Relaxed structures: I4/mcm Cr5B3(101) on F-43m ZnSe(110)

3 cells of Cr5B3(101) on 4 of ZnSe(110), with [13-1] along [1-1-1]; the film is strained by +0.6% and −1.5% in the plane and +0.3% along its normal. The learned potential PET-MAD placed the film on the substrate, for up to three pairs of terminations. DFT then relaxed up to 6 Å on each side of the interface, with the rest of the substrate held and the rest of the film rigid, and the same atoms of each slab alone.

The interface (45 B, 75 Cr, 40 Se and 40 Zn atoms), relaxed in r2SCAN+rVV10:
200
Lattice="7.9828 5.6447 0 -7.9828 5.6447 0 0 0 44.8" pbc="T T F"
Se -3.995 4.356 6.978
Se -0.003 4.356 6.978
Se 3.988 4.356 6.978
Se -0.003 10.001 6.978
Zn -2 3.236 7.61
Zn 1.991 3.236 7.61
Zn -2 8.88 7.61
Zn 1.991 8.88 7.61
Zn -3.991 5.633 9.047
Zn 0.001 5.633 9.047
Zn 3.992 5.633 9.047
Zn 0.001 11.277 9.047
Se -5.988 7.052 9.148
Se -1.996 7.052 9.148
Se 1.995 7.052 9.148
Se 5.987 7.052 9.148
Zn -1.994 2.833 11.146
Zn 1.997 2.833 11.146
Se -3.991 4.252 11.103
Se 0 4.252 11.103
Se 3.992 4.252 11.103
Zn -1.994 8.478 11.146
Zn 1.997 8.478 11.146
Se 0 9.897 11.103
Zn 0 0 13.116
Se -1.996 1.411 13.116
Se 1.996 1.411 13.116
Zn -3.991 5.645 13.116
Zn 0 5.645 13.116
Zn 3.991 5.645 13.116
Se -1.996 7.056 13.116
Se 1.996 7.056 13.116
Zn -1.996 2.822 15.112
Zn 1.996 2.822 15.112
Se -3.991 4.234 15.112
Se 0 4.234 15.112
Se 3.991 4.233 15.112
Zn -1.996 8.467 15.112
Zn 1.996 8.467 15.112
Se 0 9.878 15.112
Zn 0 0 17.107
Se -1.996 1.411 17.107
Se 1.996 1.411 17.107
Zn -3.991 5.645 17.107
Zn 0 5.645 17.107
Zn 3.991 5.645 17.107
Se -1.996 7.056 17.107
Se 1.996 7.056 17.107
Zn -1.996 2.822 19.103
Zn 1.996 2.822 19.103
Se -3.991 4.234 19.103
Se 0 4.234 19.103
Se 3.991 4.233 19.103
Zn -1.996 8.467 19.103
Zn 1.996 8.467 19.103
Se 0 9.878 19.103
Zn 0.077 0.136 21.023
Zn 4.025 5.717 21.015
Se -2.025 6.954 20.973
Se 1.968 6.986 21.037
Se -1.964 1.457 21.129
Zn -0.019 5.588 21.114
Zn -4.053 5.583 21.165
Se 2.059 1.517 21.261
Zn -1.996 8.591 22.737
Se 0.027 9.849 22.901
Se 4.071 4.399 23.031
Zn 1.907 8.309 23.037
Se -4.079 4.037 23.114
Se 0.026 4.224 23.132
Zn -1.958 2.811 23.191
Zn 2.128 2.935 23.39
Se -2.479 7.063 24.502
Zn -0.532 5.599 25.023
Zn 4.569 5.581 25.051
Zn -4.178 5.203 25.224
Se 1.371 7.268 25.285
Zn 0.092 9.858 25.271
Se -1.534 1.682 25.39
Se 2.084 2.301 25.878
Cr 0.28 0.818 26.741
Cr 2.935 6.383 26.803
Cr -2.329 6.475 26.757
B 4.097 4.642 26.914
B -6.557 4.694 26.895
B -1.222 4.665 26.878
Cr 2.07 4.38 27.414
Cr -5.097 6.08 27.407
Cr 5.576 6.073 27.438
Cr -3.257 4.487 27.526
Cr 0.255 6.101 27.482
Cr 1.072 8.317 27.625
Cr -0.606 10.112 27.556
Cr -1.594 2.691 27.651
Cr -4.196 8.3 27.72
B -5.272 3.978 27.799
B 5.379 3.967 27.805
B 0.032 4.017 27.87
Cr 1.107 2.21 28.335
Cr -1.515 7.817 28.327
Cr 3.8 7.83 28.334
B -0.631 0.88 28.673
B -3.296 6.516 28.693
B 2.045 6.53 28.694
Cr -6.809 5.161 29.005
Cr -1.494 5.162 28.984
Cr 3.828 5.154 28.992
B -2.662 3.373 29.293
B 2.651 3.383 29.274
B 0.005 9.016 29.294
Cr -4.192 4.754 29.693
Cr 1.125 4.762 29.696
Cr 6.448 4.754 29.723
Cr -0.612 3.071 29.823
Cr -3.271 8.727 29.841
Cr 2.049 8.707 29.816
Cr -5.028 6.987 29.971
Cr 0.302 6.987 29.96
Cr 5.616 6.986 29.957
B 1.415 2.749 30.396
B -1.244 8.384 30.395
B 4.075 8.39 30.397
Cr 0.296 0.924 30.705
Cr -2.368 6.573 30.716
Cr 2.959 6.568 30.715
B -5.93 5.231 31.032
B -0.612 5.23 31.027
B 4.709 5.231 31.031
Cr 2.959 3.877 31.34
Cr -2.361 3.875 31.35
Cr 0.295 9.52 31.35
B -1.239 2.066 31.646
B 1.423 7.712 31.649
B -3.902 7.712 31.651
Cr 0.296 3.478 32.097
Cr -2.365 9.123 32.097
Cr 2.957 9.123 32.097
Cr 2.047 1.761 32.217
Cr -0.613 7.405 32.217
Cr 4.708 7.406 32.217
Cr -4.186 5.687 32.337
Cr 1.135 5.687 32.337
Cr 6.457 5.687 32.337
B 0.014 1.452 32.777
B -2.646 7.097 32.777
B 2.675 7.097 32.777
Cr -6.843 5.283 33.073
Cr -1.521 5.283 33.073
Cr 3.801 5.283 33.073
B -3.277 3.944 33.403
B 2.045 3.944 33.403
B -0.616 9.589 33.403
Cr -1.518 2.606 33.722
Cr -4.179 8.25 33.722
Cr 1.143 8.25 33.722
B -5.304 6.418 34.017
B 0.018 6.418 34.017
B 5.339 6.418 34.017
Cr 1.143 2.195 34.452
Cr -1.518 7.84 34.452
Cr 3.804 7.84 34.452
Cr -0.615 0.454 34.583
Cr -3.276 6.099 34.583
Cr 2.046 6.099 34.583
Cr -5.007 4.41 34.728
Cr 0.315 4.411 34.728
Cr 5.637 4.41 34.728
B -6.549 5.795 35.137
B -1.227 5.795 35.137
B 4.095 5.795 35.137
Cr -2.366 4.011 35.424
Cr 2.956 4.011 35.424
Cr 0.295 9.656 35.424
B -0.597 2.691 35.778
B -3.258 8.336 35.778
B 2.064 8.335 35.778
Cr -5.002 6.99 36.053
Cr 0.32 6.99 36.053
Cr 5.641 6.99 36.053
B -3.933 5.167 36.543
B 1.388 5.167 36.543
B 6.71 5.167 36.543
Cr 0.327 0.893 36.736
Cr -2.333 6.537 36.736
Cr 2.988 6.537 36.736
Cr -4.159 3.124 36.99
Cr 1.163 3.123 36.99
Cr -5.99 4.856 37.038
Cr -0.668 4.856 37.038
Cr 4.654 4.856 37.038
Cr -1.498 8.768 36.99
B -2.668 4.511 37.501
B 2.654 4.511 37.501
B -0.007 10.156 37.501
Cr -1.685 2.684 37.677
Cr 3.636 2.684 37.677
Cr 0.975 8.329 37.677
B 1.949 1.402 37.851
B -0.712 7.046 37.851
B 4.61 7.046 37.851

The strained slab of I4/mcm Cr5B3(101) alone (45 B and 75 Cr atoms), relaxed in r2SCAN+rVV10:
120
Lattice="7.9828 5.6447 0 -7.9828 5.6447 0 0 0 25.6" pbc="T T F"
Cr 0.331 0.837 7.259
B -6.545 4.68 7.317
B -1.223 4.68 7.317
B 4.099 4.68 7.317
Cr -2.33 6.482 7.259
Cr 2.992 6.482 7.259
Cr -3.23 4.509 7.967
Cr 2.092 4.509 7.967
Cr -5.084 6.107 7.979
Cr 0.238 6.107 7.979
Cr 5.56 6.107 7.979
Cr -0.569 10.154 7.967
B -5.242 3.952 8.147
B 0.08 3.952 8.147
B 5.402 3.952 8.147
Cr -1.567 2.635 8.161
Cr -4.228 8.28 8.161
Cr 1.094 8.28 8.161
Cr 1.139 2.163 8.785
Cr -1.522 7.808 8.785
Cr 3.8 7.808 8.785
B -0.618 0.877 9.168
B -3.279 6.522 9.167
B 2.043 6.521 9.167
Cr -6.821 5.162 9.458
Cr -1.499 5.162 9.458
Cr 3.822 5.162 9.458
B -2.668 3.378 9.732
B 2.654 3.378 9.732
B -0.007 9.023 9.732
Cr -4.2 4.764 10.16
Cr 1.121 4.764 10.16
Cr 6.443 4.764 10.16
Cr -0.611 3.095 10.276
Cr -3.272 8.74 10.276
Cr 2.05 8.74 10.276
Cr -5.019 6.99 10.442
Cr 0.303 6.99 10.442
Cr 5.625 6.99 10.442
B 1.416 2.756 10.849
B -1.245 8.4 10.849
B 4.077 8.4 10.849
Cr 0.304 0.937 11.183
Cr -2.357 6.582 11.183
Cr 2.965 6.582 11.183
B -5.933 5.241 11.493
B -0.611 5.241 11.493
B 4.711 5.241 11.493
Cr -2.357 3.888 11.8
Cr 2.964 3.888 11.8
Cr 0.304 9.533 11.8
B -1.232 2.082 12.11
B -3.893 7.727 12.11
B 1.429 7.727 12.11
Cr 0.301 3.489 12.56
Cr -2.36 9.133 12.56
Cr 2.962 9.133 12.56
Cr 2.052 1.771 12.679
Cr -0.609 7.416 12.679
Cr 4.713 7.416 12.679
Cr -4.182 5.698 12.799
Cr 1.14 5.698 12.799
Cr 6.462 5.698 12.799
B 0.019 1.463 13.24
B -2.642 7.108 13.24
B 2.68 7.108 13.24
Cr -6.838 5.294 13.535
Cr -1.516 5.294 13.535
Cr 3.806 5.294 13.535
B -3.272 3.955 13.865
B 2.05 3.955 13.865
B -0.611 9.6 13.865
Cr -1.514 2.616 14.184
Cr -4.175 8.261 14.184
Cr 1.147 8.261 14.184
B -5.3 6.428 14.479
B 0.022 6.428 14.479
B 5.344 6.428 14.479
Cr 1.147 2.205 14.914
Cr -1.514 7.85 14.914
Cr 3.808 7.85 14.914
Cr -0.61 0.465 15.045
Cr -3.271 6.11 15.045
Cr 2.051 6.109 15.045
Cr -5.002 4.421 15.19
Cr 0.32 4.421 15.19
Cr 5.641 4.421 15.19
B -6.545 5.805 15.599
B -1.223 5.805 15.599
B 4.099 5.805 15.599
Cr -2.361 4.022 15.886
Cr 2.961 4.022 15.886
Cr 0.3 9.666 15.886
B -0.593 2.701 16.24
B -3.254 8.346 16.24
B 2.068 8.346 16.24
Cr -4.998 7.001 16.515
Cr 0.324 7.001 16.515
Cr 5.646 7.001 16.515
B -3.929 5.177 17.005
B 1.393 5.177 17.005
B 6.715 5.177 17.005
Cr 0.332 0.903 17.199
Cr -2.329 6.548 17.199
Cr 2.993 6.548 17.199
Cr -4.154 3.134 17.453
Cr 1.168 3.134 17.453
Cr -5.986 4.867 17.501
Cr -0.664 4.867 17.501
Cr 4.658 4.867 17.501
Cr -1.493 8.779 17.453
B -2.663 4.521 17.963
B 2.659 4.521 17.963
B -0.002 10.166 17.963
Cr -1.681 2.695 18.14
Cr 3.641 2.695 18.14
Cr 0.98 8.339 18.14
B 1.954 1.412 18.314
B -0.707 7.057 18.314
B 4.615 7.057 18.314

The interface (45 B, 75 Cr, 40 Se and 40 Zn atoms), relaxed in r2SCAN+rVV10:
200
Lattice="7.9828 5.6447 0 -7.9828 5.6447 0 0 0 44.8" pbc="T T F"
Se -3.995 4.356 6.999
Se -0.003 4.356 6.999
Se 3.988 4.356 6.999
Se -0.003 10.001 6.999
Zn -2 3.236 7.632
Zn 1.991 3.236 7.632
Zn -2 8.88 7.632
Zn 1.991 8.88 7.632
Zn -3.991 5.633 9.068
Zn 0.001 5.633 9.068
Zn 3.992 5.633 9.068
Zn 0.001 11.277 9.068
Se -5.988 7.052 9.169
Se -1.996 7.052 9.169
Se 1.995 7.052 9.169
Se 5.987 7.052 9.169
Se -3.991 4.252 11.124
Se 0 4.252 11.124
Se 3.992 4.252 11.124
Se 0 9.897 11.124
Zn -1.994 2.833 11.168
Zn 1.997 2.833 11.168
Zn -1.994 8.478 11.168
Zn 1.997 8.478 11.168
Zn 0 0 13.137
Se -1.996 1.411 13.137
Se 1.996 1.411 13.137
Zn -3.991 5.645 13.137
Zn 0 5.645 13.137
Zn 3.991 5.645 13.137
Se -1.996 7.056 13.137
Se 1.996 7.056 13.137
Zn -1.996 2.822 15.133
Zn 1.996 2.822 15.133
Se -3.991 4.234 15.133
Se 0 4.234 15.133
Se 3.991 4.233 15.133
Zn -1.996 8.467 15.133
Zn 1.996 8.467 15.133
Se 0 9.878 15.133
Zn 0 0 17.129
Se -1.996 1.411 17.129
Se 1.996 1.411 17.129
Zn -3.991 5.645 17.129
Zn 0 5.645 17.129
Zn 3.991 5.645 17.129
Se -1.996 7.056 17.129
Se 1.996 7.056 17.129
Zn -1.996 2.822 19.124
Zn 1.996 2.822 19.124
Se -3.991 4.234 19.124
Se 0 4.234 19.124
Se 3.991 4.233 19.124
Zn -1.996 8.467 19.124
Zn 1.996 8.467 19.124
Se 0 9.878 19.124
Zn -4.05 5.688 21.058
Zn 4.032 5.712 21.064
Zn 7.947 5.662 21.087
Se -1.994 6.973 21.07
Se 2.011 7.066 21.141
Se 1.944 1.438 21.156
Se -1.97 1.491 21.218
Zn 0.045 5.584 21.152
Se 3.922 4.173 22.939
Se -3.959 4.287 23.02
Zn -2.123 8.368 23.021
Se -0.078 9.696 22.952
Zn 2.067 8.529 23.095
Zn 1.808 2.862 23.18
Zn -1.865 3.054 23.194
Se 0.057 4.504 23.297
Zn 4.626 5.29 24.942
Zn 7.492 5.371 24.887
Zn -4.096 5.486 25.149
Se -6.214 6.725 25.058
Se -1.849 1.741 25.296
Se -2.585 7.51 25.462
Se 2.478 7.461 25.519
Zn 0.625 5.842 25.899
B -3.402 4.145 26.524
B 1.847 4.071 26.484
B -0.719 9.784 26.535
Cr -5.434 3.928 27.01
Cr 5.186 3.934 26.999
Cr -1.883 5.522 27.014
Cr -0.161 3.897 27.075
Cr -7.159 5.48 27.064
Cr 3.346 5.479 27.063
Cr 4.346 7.736 27.182
Cr 1.594 2.118 27.283
Cr -1.023 7.773 27.287
B 3.154 3.446 27.378
B -2.175 3.526 27.5
B 0.52 9.108 27.469
Cr -1.094 1.703 27.853
Cr -3.71 7.354 27.901
Cr 1.625 7.366 27.911
B 5.171 5.948 28.185
B -5.431 6 28.232
B -0.132 5.989 28.207
Cr 1.582 4.606 28.545
Cr -3.732 4.623 28.56
Cr -1.065 10.265 28.551
B 0.432 2.804 28.838
B -2.203 8.47 28.825
B 3.131 8.469 28.817
Cr -1.067 4.223 29.283
Cr 4.258 4.222 29.26
Cr 1.602 9.87 29.265
Cr -2.81 2.511 29.385
Cr 2.511 2.514 29.377
Cr -0.136 8.171 29.409
Cr 0.756 0.776 29.508
Cr -1.897 6.419 29.514
Cr 3.425 6.421 29.518
B -0.788 2.185 29.946
B -3.435 7.844 29.945
B 1.894 7.848 29.956
Cr -4.556 6.04 30.265
Cr 0.768 6.036 30.262
Cr 6.078 6.027 30.257
B -2.81 4.688 30.604
B 2.514 4.677 30.586
B -0.146 10.324 30.591
Cr -4.558 3.323 30.901
Cr 0.756 3.321 30.902
Cr -1.901 8.964 30.9
B 1.883 1.514 31.204
B -0.776 7.154 31.21
B 4.544 7.158 31.206
Cr -1.902 2.921 31.648
Cr 3.424 2.925 31.65
Cr 0.76 8.569 31.652
Cr -0.146 1.205 31.773
Cr -2.807 6.85 31.773
Cr 2.515 6.85 31.773
Cr -6.38 5.131 31.894
Cr -1.058 5.131 31.894
Cr 4.263 5.131 31.894
B -4.84 6.541 32.334
B 0.482 6.541 32.334
B 5.803 6.541 32.334
Cr -3.718 4.721 32.638
Cr 1.603 4.721 32.638
Cr -1.058 10.366 32.638
B -0.152 3.387 32.964
B -2.813 9.031 32.964
B 2.509 9.031 32.964
Cr 1.608 2.049 33.27
Cr -1.053 7.694 33.27
Cr 4.269 7.694 33.27
B -7.5 5.857 33.569
B -2.179 5.857 33.569
B 3.143 5.857 33.569
Cr -1.05 1.633 34.014
Cr -3.711 7.278 34.014
Cr 1.611 7.278 34.014
Cr -5.461 5.555 34.13
Cr -0.139 5.555 34.13
Cr 5.183 5.555 34.13
Cr -1.902 3.845 34.282
Cr 3.42 3.845 34.282
Cr 0.759 9.489 34.282
B -3.427 5.246 34.717
B 1.894 5.246 34.717
B 7.216 5.246 34.717
Cr -4.562 3.45 34.999
Cr 0.76 3.45 34.999
Cr -1.901 9.094 34.999
B -2.78 2.131 35.326
B 2.542 2.131 35.326
B -0.119 7.776 35.326
Cr 0.799 0.812 35.569
Cr -1.862 6.456 35.569
Cr 3.46 6.456 35.569
B -6.112 4.557 35.946
B -0.79 4.557 35.946
B 4.532 4.557 35.946
Cr -4.586 5.998 36.374
Cr 0.736 5.998 36.374
Cr 6.057 5.998 36.374
Cr -1.027 2.532 36.611
Cr -3.688 8.177 36.611
Cr 1.633 8.177 36.611
Cr -2.806 4.342 36.656
Cr 2.516 4.342 36.656
Cr -0.145 9.987 36.656
B -4.868 3.966 37.105
B 0.454 3.966 37.105
B -2.207 9.611 37.105
Cr 1.49 2.104 37.229
Cr -1.171 7.749 37.229
Cr 4.151 7.749 37.229
B -0.148 0.762 37.497
B -2.809 6.406 37.497
B 2.513 6.406 37.497
Cr -6.439 5.269 37.835
Cr -1.117 5.269 37.835
Cr 4.204 5.269 37.835

The strained slab of I4/mcm Cr5B3(101) alone (45 B and 75 Cr atoms), relaxed in r2SCAN+rVV10:
120
Lattice="7.9828 5.6447 0 -7.9828 5.6447 0 0 0 25.6" pbc="T T F"
B -3.345 4.018 7.096
B 1.977 4.018 7.096
B -0.684 9.663 7.096
Cr -5.347 4.096 7.689
Cr -0.025 4.095 7.689
Cr 5.297 4.095 7.689
Cr -7.414 5.577 7.787
Cr -2.091 5.577 7.787
Cr 3.23 5.577 7.787
Cr 1.613 2.123 7.915
B -2.031 3.398 7.92
B 3.29 3.398 7.92
Cr -1.048 7.768 7.915
Cr 4.274 7.768 7.915
B 0.63 9.043 7.92
Cr -1.044 1.619 8.528
Cr -3.705 7.264 8.528
Cr 1.617 7.264 8.528
B -5.478 5.998 8.84
B -0.156 5.998 8.84
B 5.166 5.998 8.84
Cr -3.72 4.632 9.158
Cr 1.602 4.632 9.157
Cr -1.059 10.277 9.157
B 0.428 2.821 9.425
B -2.233 8.465 9.425
B 3.089 8.465 9.425
Cr -1.071 4.232 9.883
Cr 4.25 4.232 9.883
Cr 1.59 9.877 9.883
Cr -2.825 2.532 9.996
Cr 2.497 2.531 9.996
Cr -0.164 8.176 9.996
Cr 0.752 0.771 10.165
Cr -1.909 6.416 10.165
Cr 3.413 6.416 10.165
B -0.793 2.198 10.555
B -3.454 7.842 10.555
B 1.868 7.842 10.555
Cr -4.568 6.029 10.895
Cr 0.754 6.029 10.895
Cr 6.076 6.029 10.895
B -2.815 4.682 11.219
B 2.507 4.682 11.219
B -0.154 10.327 11.219
Cr -4.572 3.32 11.514
Cr 0.75 3.32 11.514
Cr -1.911 8.965 11.514
B 1.887 1.528 11.829
B -0.774 7.173 11.829
B 4.548 7.173 11.829
Cr -1.901 2.937 12.274
Cr 3.42 2.937 12.274
Cr 0.76 8.582 12.274
Cr -0.15 1.216 12.396
Cr -2.811 6.861 12.396
Cr 2.511 6.861 12.396
Cr -6.384 5.143 12.516
Cr -1.062 5.143 12.516
Cr 4.26 5.143 12.516
B -4.844 6.553 12.957
B 0.478 6.553 12.957
B 5.8 6.552 12.957
Cr -3.722 4.733 13.261
Cr 1.6 4.733 13.261
Cr -1.062 10.377 13.261
B -0.156 3.398 13.587
B -2.817 9.043 13.587
B 2.505 9.043 13.587
Cr 1.604 2.061 13.893
Cr -1.057 7.705 13.893
Cr 4.265 7.705 13.893
B -7.504 5.869 14.192
B -2.182 5.869 14.192
B 3.139 5.868 14.192
Cr -1.054 1.644 14.637
Cr -3.715 7.289 14.637
Cr 1.607 7.289 14.637
Cr -5.465 5.566 14.752
Cr -0.143 5.566 14.752
Cr 5.179 5.566 14.752
Cr -1.906 3.856 14.904
Cr 3.416 3.856 14.904
Cr 0.755 9.501 14.904
B -3.431 5.258 15.34
B 1.89 5.258 15.34
B 7.212 5.258 15.34
Cr -4.566 3.461 15.622
Cr 0.756 3.461 15.622
Cr -1.905 9.106 15.622
B -2.784 2.142 15.949
B 2.538 2.142 15.949
B -0.123 7.787 15.949
Cr 0.795 0.823 16.191
Cr -1.866 6.468 16.191
Cr 3.456 6.468 16.191
B -6.116 4.568 16.569
B -0.794 4.568 16.569
B 4.528 4.568 16.569
Cr -4.59 6.009 16.997
Cr 0.732 6.009 16.997
Cr 6.053 6.009 16.997
Cr -1.031 2.543 17.234
Cr -3.692 8.188 17.234
Cr 1.629 8.188 17.234
Cr -2.81 4.354 17.278
Cr 2.512 4.354 17.278
Cr -0.149 9.998 17.278
B -4.872 3.978 17.728
B 0.45 3.978 17.728
B -2.211 9.622 17.728
Cr 1.486 2.116 17.852
Cr -1.175 7.761 17.852
Cr 4.147 7.761 17.852
B -0.152 0.773 18.12
B -2.813 6.418 18.12
B 2.509 6.418 18.12
Cr -6.443 5.281 18.458
Cr -1.121 5.281 18.458
Cr 4.2 5.281 18.458

The interface (45 B, 75 Cr, 40 Se and 40 Zn atoms), relaxed in r2SCAN+rVV10:
200
Lattice="7.9828 5.6447 0 -7.9828 5.6447 0 0 0 44.8" pbc="T T F"
Se -3.995 4.356 7.042
Se -0.003 4.356 7.042
Se 3.988 4.356 7.042
Se -0.003 10.001 7.042
Zn -2 3.236 7.675
Zn 1.991 3.236 7.675
Zn -2 8.88 7.675
Zn 1.991 8.88 7.675
Zn -3.991 5.633 9.111
Zn 0.001 5.633 9.111
Zn 3.992 5.633 9.111
Zn 0.001 11.277 9.111
Se -5.988 7.052 9.212
Se -1.996 7.052 9.212
Se 1.995 7.052 9.212
Se 5.987 7.052 9.212
Zn -1.994 2.833 11.211
Zn 1.997 2.833 11.211
Se -3.991 4.252 11.167
Se 0 4.252 11.167
Se 3.992 4.252 11.167
Zn -1.994 8.478 11.211
Zn 1.997 8.478 11.211
Se 0 9.897 11.167
Zn 0 0 13.181
Se -1.996 1.411 13.181
Se 1.996 1.411 13.181
Zn -3.991 5.645 13.181
Zn 0 5.645 13.181
Zn 3.991 5.645 13.181
Se -1.996 7.056 13.181
Se 1.996 7.056 13.181
Zn -1.996 2.822 15.176
Zn 1.996 2.822 15.176
Se -3.991 4.234 15.176
Se 0 4.234 15.176
Se 3.991 4.233 15.176
Zn -1.996 8.467 15.176
Zn 1.996 8.467 15.176
Se 0 9.878 15.176
Zn 0 0 17.172
Se -1.996 1.411 17.172
Se 1.996 1.411 17.172
Zn -3.991 5.645 17.172
Zn 0 5.645 17.172
Zn 3.991 5.645 17.172
Se -1.996 7.056 17.172
Se 1.996 7.056 17.172
Zn -1.996 2.822 19.168
Zn 1.996 2.822 19.168
Se -3.991 4.234 19.168
Se 0 4.234 19.168
Se 3.991 4.233 19.168
Zn -1.996 8.467 19.168
Zn 1.996 8.467 19.168
Se 0 9.878 19.168
Zn 3.983 5.684 21.119
Se -5.972 7.034 21.119
Se 1.96 7.024 21.101
Se 6.001 7.017 21.096
Zn -3.976 5.64 21.198
Zn -0.046 5.653 21.163
Zn 0.017 11.276 21.168
Se -2.009 7.113 21.262
Zn 1.991 2.902 23.018
Zn -2.044 2.753 23.079
Se -0.056 4.164 23.096
Se 3.951 4.355 23.147
Zn 1.974 8.414 23.069
Se -4.001 4.137 23.156
Zn -1.986 8.672 23.183
Se 0.074 9.965 23.223
Se -5.398 7.003 24.837
Se 6.106 6.939 25.013
Se 1.663 6.98 25.011
Zn 3.587 5.382 25.345
Zn 0.07 4.922 25.401
Zn -7.634 5.587 25.373
Zn -4.562 4.465 25.533
Se -2.284 7.646 25.548
B 1.775 1.398 26.705
B -0.788 6.817 26.703
B 4.694 6.932 26.682
Cr 3.595 2.723 26.833
Cr -1.752 2.801 26.895
Cr 0.959 8.415 26.875
B 2.481 4.491 27.083
B -2.84 4.557 27.101
B -0.214 10.166 27.121
Cr -4.242 3.096 27.642
Cr -6.155 4.831 27.589
Cr -0.821 4.834 27.631
Cr 4.497 4.853 27.619
Cr -1.63 8.752 27.628
Cr 1 3.147 27.663
Cr 2.824 6.555 27.815
Cr 0.139 0.894 27.913
Cr -2.549 6.524 27.903
B -4.128 5.175 28.098
B 1.236 5.192 28.093
B 6.525 5.165 28.107
Cr -5.193 6.976 28.538
Cr 0.148 6.997 28.537
Cr 5.472 6.976 28.587
B 1.9 8.342 28.823
B -0.787 2.695 28.858
B -3.439 8.341 28.853
Cr -2.549 4.047 29.196
Cr 2.782 4.035 29.166
Cr 0.113 9.685 29.192
B -6.724 5.823 29.485
B -1.396 5.828 29.492
B 3.92 5.825 29.471
Cr -5.197 4.433 29.889
Cr 0.138 4.444 29.896
Cr 5.451 4.437 29.909
Cr -3.453 6.136 30.036
Cr 1.881 6.141 30.026
Cr 7.195 6.117 30.059
Cr 0.956 2.22 30.163
Cr -1.694 7.866 30.156
Cr 3.626 7.862 30.155
B 5.159 6.45 30.619
B -5.484 6.453 30.603
B -0.154 6.455 30.605
Cr -1.697 2.63 30.911
Cr 3.626 2.625 30.9
Cr 0.974 8.269 30.896
B -3.458 3.971 31.232
B 1.871 3.97 31.225
B -0.79 9.613 31.23
Cr -7.016 5.32 31.548
Cr -1.699 5.323 31.549
Cr 3.621 5.32 31.542
B -0.158 1.491 31.859
B -2.819 7.136 31.859
B 2.502 7.136 31.859
Cr -4.358 5.726 32.299
Cr 0.964 5.726 32.299
Cr 6.286 5.726 32.299
Cr 1.874 1.8 32.419
Cr -0.787 7.444 32.419
Cr 4.535 7.444 32.419
Cr 0.124 3.518 32.538
Cr -2.537 9.163 32.538
Cr 2.785 9.163 32.538
B -1.415 2.109 32.979
B -4.076 7.754 32.979
B 1.246 7.754 32.979
Cr -2.542 3.918 33.278
Cr 2.78 3.918 33.278
Cr 0.12 9.562 33.278
B -6.108 5.258 33.596
B -0.786 5.258 33.596
B 4.536 5.258 33.596
Cr 0.122 0.961 33.919
Cr -2.539 6.606 33.919
Cr 2.783 6.606 33.919
B 1.235 2.782 34.233
B -1.426 8.427 34.233
B 3.896 8.427 34.233
Cr -5.208 7.008 34.643
Cr 0.114 7.008 34.643
Cr 5.436 7.008 34.643
Cr -0.79 3.092 34.817
Cr -3.45 8.736 34.817
Cr 1.871 8.736 34.817
Cr -4.385 4.785 34.927
Cr 0.937 4.785 34.927
Cr 6.258 4.785 34.927
B -2.839 3.393 35.341
B 2.483 3.393 35.341
B -0.178 9.038 35.341
Cr -7.012 5.194 35.613
Cr -1.69 5.194 35.613
Cr 3.632 5.194 35.613
B -0.812 0.906 35.925
B -3.473 6.551 35.925
B 1.849 6.551 35.925
Cr 0.973 2.185 36.293
Cr -1.688 7.83 36.293
Cr 3.634 7.83 36.293
B -5.445 4.019 36.812
B -0.123 4.019 36.812
B 5.199 4.019 36.812
Cr -1.725 2.663 36.927
Cr 3.597 2.663 36.927
Cr 0.936 8.308 36.927
Cr -3.403 4.539 37.106
Cr 1.919 4.539 37.106
Cr -5.298 6.128 37.102
Cr 0.024 6.128 37.102
Cr 5.346 6.128 37.102
Cr -0.742 10.184 37.106
B -1.414 4.682 37.721
B 3.908 4.681 37.721
B 1.247 10.326 37.721
Cr 0.16 0.836 37.812
Cr -2.501 6.481 37.812
Cr 2.821 6.481 37.812
